Relaxed structures: P63/mmc Pr(0001) on I4/mmm BaO2(001)

6 cells of Pr(0001) on 5 of BaO2(001), with [11-20] along [100]; the film is strained by +1.7% and −2.1% in the plane and +0.2% along its normal. The learned potential PET-MAD placed the film on the substrate, for up to three pairs of terminations. DFT then relaxed up to 6 Å on each side of the interface, with the rest of the substrate held and the rest of the film rigid, and the same atoms of each slab alone.

The strained slab of P63/mmc Pr(0001) alone (Pr24), relaxed in r2SCAN+rVV10:
24
Lattice="3.7904 0 0 0 18.9518 0 0 0 22.4" pbc="T T F"
Pr 2.66 2.405 6.636
Pr 0.763 5.573 6.616
Pr 2.656 8.722 6.628
Pr 0.764 11.89 6.62
Pr 2.658 15.038 6.636
Pr 0.765 18.207 6.615
Pr 2.658 0.151 9.501
Pr 0.764 3.306 9.504
Pr 2.659 6.469 9.5
Pr 0.759 9.62 9.5
Pr 2.658 12.784 9.505
Pr 0.761 15.94 9.505
Pr 2.686 2.344 12.743
Pr 0.79 5.502 12.743
Pr 2.686 8.661 12.743
Pr 0.79 11.82 12.743
Pr 2.686 14.978 12.743
Pr 0.79 18.137 12.743
Pr 2.677 0.327 15.54
Pr 0.782 3.486 15.54
Pr 2.677 6.644 15.54
Pr 0.782 9.803 15.54
Pr 2.677 12.962 15.54
Pr 0.782 16.12 15.54
